Relaxed crystal structures

BaFe2Se4 (I4/m), relaxed in HSE06:
{"group": "I4/m", "cell": {"a": 8.131, "c": 5.768}, "sites": [["Ba", "2a", 0, 0, 0], ["Fe", "4d", 0, 0.5, 0.25], ["Se", "8h", 0.6293, 0.1932, 0]]}

BaFe2Se2S2 (Cm), relaxed in r2SCAN:
{"group": "Im", "cell": {"a": 7.975, "b": 5.475, "c": 7.911, "beta": 89.72}, "sites": [["Ba", "2a", 0, 0, 0], ["Fe", "4b", 0.0137, 0.2501, 0.5059], ["S", "2a", 0.6309, 0, 0.1917], ["S", "2a", 0.8285, 0, 0.6223], ["Se", "2a", 0.3856, 0, 0.801], ["Se", "2a", 0.2168, 0, 0.3736]]}

CaFe2S4 (I422), relaxed in r2SCAN:
{"group": "I422", "cell": {"a": 7.275, "c": 5.637}, "sites": [["Ca", "2a", 0, 0, 0], ["Fe", "4c", 0, 0.5, 0], ["S", "8j", 0.1688, 0.6688, 0.25]]}

CaFe2S4 (Cccm), relaxed in r2SCAN:
{"group": "Cccm", "cell": {"a": 5.684, "b": 10.262, "c": 10.269}, "sites": [["Ca", "4a", 0, 0, 0.25], ["Fe", "8l", 0.0007, 0.2572, 0], ["S", "8k", 0.25, 0.25, 0.1688], ["S", "8l", 0.7635, 0.0815, 0]]}

CaFe2S4 (P4/nbm), relaxed in r2SCAN:
{"group": "P4/nbm", "origin": 1, "cell": {"a": 7.26, "c": 5.666}, "sites": [["Ca", "2a", 0, 0, 0], ["Fe", "2c", 0, 0.5, 0], ["Fe", "2d", 0, 0.5, 0.5], ["S", "8m", 0.169, 0.669, 0.2467]]}
